Relaxed crystal structures

Li2B12H12 (Fm-3), relaxed in r2SCAN:
{"group": "Fm-3", "cell": {"a": 9.943}, "sites": [["Li", "8c", 0.25, 0.25, 0.25], ["B", "48h", 0, 0.0881, 0.1449], ["H", "48h", 0, 0.1462, 0.2499]]}

NaFeAlH6 (P312), relaxed in r2SCAN:
{"group": "P312", "cell": {"a": 4.269, "c": 5.063}, "sites": [["Na", "1a", 0, 0, 0], ["Fe", "1d", "1/3", "2/3", 0.5], ["Al", "1f", "2/3", "1/3", 0.5], ["H", "6l", 0.0395, 0.3831, 0.3057]]}

LiBH3 (C2/m), relaxed in r2SCAN:
{"group": "C2/m", "cell": {"a": 7.299, "b": 4.285, "c": 4.851, "beta": 106.98}, "sites": [["Li", "4i", 0.1977, 0, 0.2194], ["B", "4i", 0.0914, 0, 0.6645], ["H", "4i", 0.2562, 0, 0.6482], ["H", "8j", 0.0805, 0.2285, 0.8134]]}

LiMgAlH6 (P321), relaxed in r2SCAN:
{"group": "P321", "cell": {"a": 7.949, "c": 4.348}, "sites": [["Li", "3e", 0.2955, 0, 0], ["Mg", "3f", 0.6374, 0, 0.5], ["Al", "1b", 0, 0, 0.5], ["Al", "2d", "1/3", "2/3", 0.0034], ["H", "6g", 0.0941, 0.8852, 0.2812], ["H", "6g", 0.127, 0.5461, 0.2294], ["H", "6g", 0.2222, 0.7625, 0.7789]]}

BaAl2H8 (R-3m), relaxed in r2SCAN:
{"group": "R-3m", "cell": {"a": 5.182, "c": 18.701}, "sites": [["Ba", "3a", 0, 0, 0], ["Al", "6c", 0, 0, 0.2274], ["H", "6c", 0, 0, 0.1412], ["H", "18h", 0.1677, 0.8323, 0.404]]}

BaAl2H8 (P4/mnc), relaxed in r2SCAN:
{"group": "P4/mnc", "cell": {"a": 6.814, "c": 5.492}, "sites": [["Ba", "2a", 0, 0, 0], ["Al", "4d", 0, 0.5, 0.25], ["H", "8g", 0.1728, 0.6728, 0.25], ["H", "8h", 0.113, 0.379, 0]]}

NaFeAlH6 (F-43m), relaxed in r2SCAN:
{"group": "F-43m", "cell": {"a": 6.262}, "sites": [["Fe", "4a", 0, 0, 0], ["Na", "4c", 0.25, 0.25, 0.25], ["Al", "4d", 0.75, 0.75, 0.75], ["H", "24f", 0.2465, 0, 0]]}
